Relaxed surfaces of N5Zr6O2 (R-3m)

Miller indices refer to the conventional cell with roughly a = 3.3 Å, c = 50.2 Å. A slab's termination, or an adsorbate's site, needn't be the most stable one. Unless it was free, the lattice is the bulk crystal's, which may come from another functional.

A (0001) slab (5 N, 2 O and 6 Zr atoms), relaxed in r2SCAN:
13
Lattice="3.2658 0 0 -1.6329 2.8283 0 0 0 30.0698" pbc="T T F"
O 0 0 7.474
Zr 1.633 0.943 8.423
N 0 1.886 9.711
Zr 0 0 11.101
N 1.633 0.943 12.411
Zr 0 1.886 13.715
N 0 0 15.035
Zr 1.633 0.943 16.355
N 0 1.886 17.659
Zr 0 0 18.969
N 1.633 0.943 20.359
Zr 0 1.886 21.647
O 0 0 22.596

A (01-15) slab (20 N, 8 O and 24 Zr atoms), relaxed in r2SCAN:
52
Lattice="3.2658 0 0 1.6329 17.6874 0 0 0 30.0658" pbc="T T F"
O 3.266 6.434 7.037
Zr 1.633 5.719 7.919
N 3.266 4.242 8.719
Zr 1.633 2.868 9.542
O 1.633 6.431 9.804
N 3.266 1.339 9.924
Zr 3.266 5.302 10.715
Zr 3.266 17.674 10.651
N 1.633 16.09 11.066
N 1.633 3.989 11.504
Zr 3.266 14.612 11.7
Zr 3.266 2.42 12.075
N 1.633 13.033 12.088
N 1.633 0.771 12.594
O 3.266 6.224 12.642
Zr 3.266 11.541 12.762
N 1.633 9.887 13.157
Zr 1.633 16.982 13.29
Zr 1.633 4.985 13.562
N 3.266 15.364 13.629
Zr 3.266 8.424 13.712
N 3.266 3.417 14.263
Zr 1.633 13.847 14.302
O 1.633 7.224 14.361
Zr 1.633 1.74 14.661
N 3.266 12.228 14.724
N 3.266 0.183 15.342
Zr 1.633 10.671 15.405
O 1.633 5.187 15.705
N 3.266 8.994 15.803
Zr 3.266 16.251 15.763
Zr 3.266 3.987 16.354
N 1.633 14.734 16.437
Zr 1.633 7.426 16.504
Zr 3.266 13.117 16.776
N 1.633 2.524 16.909
Zr 3.266 0.87 17.304
O 3.266 6.187 17.424
N 1.633 11.64 17.472
Zr 3.266 9.991 17.991
N 3.266 17.066 17.977
Zr 1.633 15.487 18.366
N 1.633 8.422 18.562
N 3.266 14.008 18.999
Zr 3.266 7.109 19.35
Zr 1.633 12.424 19.415
N 3.266 11.072 20.142
O 1.633 5.98 20.261
Zr 1.633 9.543 20.524
N 3.266 8.169 21.347
Zr 1.633 6.692 22.147
O 3.266 5.977 23.029

A (0 1 -1 11) slab (25 N, 10 O and 30 Zr atoms), relaxed in r2SCAN:
65
Lattice="3.2658 0 0 1.6329 19.9541 0 0 0 26.4986" pbc="T T F"
O 3.266 6.062 6.868
Zr 1.633 5.433 7.788
N 3.266 3.591 8.2
N 3.266 0.438 8.32
Zr 1.633 1.999 8.399
N 1.633 17.164 8.54
Zr 3.266 18.791 8.647
N 1.633 10.698 8.658
N 1.633 13.915 8.663
O 1.633 7.626 8.801
Zr 3.266 15.547 8.772
Zr 3.266 9.164 8.911
Zr 3.266 12.304 8.866
O 1.633 5.253 9.819
Zr 3.266 3.982 10.391
N 1.633 2.315 10.529
Zr 3.266 0.576 10.674
N 3.266 18.888 10.821
N 3.266 15.647 10.942
Zr 1.633 17.252 10.885
Zr 1.633 7.376 11.019
Zr 1.633 10.648 11.043
N 3.266 12.363 11.02
Zr 1.633 14.04 11.001
N 3.266 8.949 11.117
O 3.266 6.055 11.544
O 3.266 3.615 12.438
Zr 1.633 2.338 12.865
N 3.266 0.766 13.055
Zr 3.266 19.045 13.082
N 1.633 14.075 13.249
Zr 3.266 15.742 13.203
N 1.633 17.382 13.16
N 1.633 10.767 13.339
Zr 3.266 12.408 13.296
N 1.633 7.429 13.444
Zr 3.266 9.104 13.417
Zr 3.266 5.857 13.634
O 1.633 4.58 14.061
O 1.633 2.14 14.955
N 3.266 19.2 15.382
Zr 3.266 0.819 15.479
Zr 1.633 14.109 15.498
N 3.266 15.786 15.479
Zr 1.633 17.502 15.456
Zr 1.633 10.897 15.613
N 3.266 12.502 15.557
N 3.266 9.261 15.677
Zr 1.633 7.619 15.824
N 3.266 5.88 15.97
Zr 1.633 4.213 16.107
O 3.266 2.942 16.68
Zr 3.266 15.845 17.632
Zr 3.266 18.985 17.588
O 3.266 0.569 17.697
Zr 3.266 12.602 17.727
N 1.633 14.234 17.835
N 1.633 17.452 17.841
Zr 3.266 9.358 17.851
N 1.633 10.985 17.958
Zr 3.266 6.196 18.1
N 1.633 7.757 18.179
N 1.633 4.604 18.299
Zr 3.266 2.762 18.71
O 1.633 2.133 19.63

A (0 1 -1 14) slab (25 N, 10 O and 30 Zr atoms), relaxed in r2SCAN:
65
Lattice="3.2658 0 0 0 21.5599 0 0 0 24.5886" pbc="T T F"
O 1.633 3.784 7.279
O 1.633 7.255 7.27
N 1.633 10.198 7.342
Zr 0 8.655 7.416
Zr 0 11.761 7.733
N 1.633 13.367 7.713
Zr 0 14.947 8.038
N 1.633 16.561 8.016
Zr 0 3.063 8.12
N 1.633 19.715 8.274
N 1.633 1.24 8.404
Zr 0 18.114 8.353
Zr 0 21.245 8.498
O 0 5.179 9.304
Zr 1.633 6.609 9.268
N 0 8.188 9.525
Zr 1.633 9.886 9.714
N 0 11.535 9.886
O 0 2.758 10.129
Zr 1.633 13.161 10.057
N 0 14.751 10.207
Zr 1.633 16.34 10.37
N 0 17.979 10.499
Zr 1.633 1.444 10.653
Zr 1.633 19.626 10.652
N 0 21.352 10.659
Zr 0 4.711 11.536
N 1.633 6.263 11.561
Zr 0 7.95 11.819
O 1.633 3.329 11.898
N 1.633 9.617 11.973
Zr 0 11.255 12.13
N 1.633 12.903 12.294
Zr 0 14.55 12.458
N 1.633 16.188 12.616
O 1.633 0.917 12.691
Zr 0 17.855 12.769
N 1.633 19.542 13.027
Zr 0 21.095 13.053
Zr 1.633 2.801 13.936
N 0 4.453 13.93
Zr 1.633 6.179 13.936
N 0 7.826 14.089
Zr 1.633 9.466 14.219
N 0 11.054 14.381
O 0 1.487 14.46
Zr 1.633 12.644 14.532
N 0 14.271 14.703
Zr 1.633 15.92 14.874
N 0 17.618 15.063
Zr 1.633 19.196 15.321
O 0 20.627 15.285
Zr 0 4.56 16.09
N 1.633 3.006 16.185
Zr 0 7.691 16.236
N 1.633 6.09 16.315
Zr 0 1.182 16.468
N 1.633 9.245 16.572
Zr 0 10.858 16.551
N 1.633 12.438 16.876
Zr 0 14.044 16.856
N 1.633 15.607 17.247
Zr 0 17.151 17.173
O 1.633 0.462 17.31
O 1.633 18.55 17.318

A (01-18) slab (25 N, 10 O and 30 Zr atoms), relaxed in r2SCAN:
65
Lattice="3.2658 0 0 0 18.6415 0 0 0 29.5947" pbc="T T F"
O 0 6.144 6.849
Zr 1.633 5.37 7.686
N 0 3.872 8.43
Zr 1.633 2.39 8.955
N 0 0.848 9.088
O 1.633 5.956 9.597
Zr 1.633 17.985 9.61
N 0 16.383 9.717
Zr 1.633 14.836 10.166
N 0 13.213 10.289
Zr 0 4.828 10.555
N 0 10.008 10.739
Zr 1.633 11.633 10.717
N 1.633 3.158 10.96
Zr 1.633 8.555 11.196
Zr 0 1.446 11.386
O 0 7.073 11.466
N 1.633 18.447 11.716
Zr 0 16.821 12.031
N 1.633 15.242 12.301
Zr 0 13.666 12.581
O 0 4.797 12.673
N 1.633 12.036 12.847
Zr 0 10.387 13.096
Zr 1.633 3.49 13.199
N 1.633 8.676 13.381
Zr 0 7.006 13.598
N 0 1.975 13.687
Zr 1.633 0.318 13.924
N 0 17.334 14.248
O 1.633 5.924 14.261
Zr 1.633 15.714 14.515
N 0 14.064 14.797
Zr 1.633 12.414 15.08
O 1.633 3.563 15.333
N 0 10.795 15.347
Zr 1.633 9.17 15.67
N 0 7.512 15.907
Zr 0 2.481 15.997
N 1.633 0.811 16.214
Zr 1.633 5.997 16.396
Zr 0 17.742 16.498
N 1.633 16.092 16.747
O 0 4.69 16.922
Zr 0 14.463 17.013
N 1.633 12.886 17.294
Zr 0 11.307 17.564
N 1.633 9.682 17.879
O 0 2.414 18.128
Zr 0 8.041 18.209
Zr 1.633 0.933 18.398
N 1.633 6.33 18.635
Zr 1.633 16.496 18.877
N 0 18.121 18.856
Zr 0 4.66 19.04
N 0 14.916 19.306
Zr 1.633 13.293 19.429
N 0 11.746 19.877
O 1.633 3.531 19.998
Zr 1.633 10.144 19.985
N 0 8.639 20.507
Zr 1.633 7.097 20.64
N 0 5.616 21.165
Zr 1.633 4.118 21.909
O 0 3.343 22.746
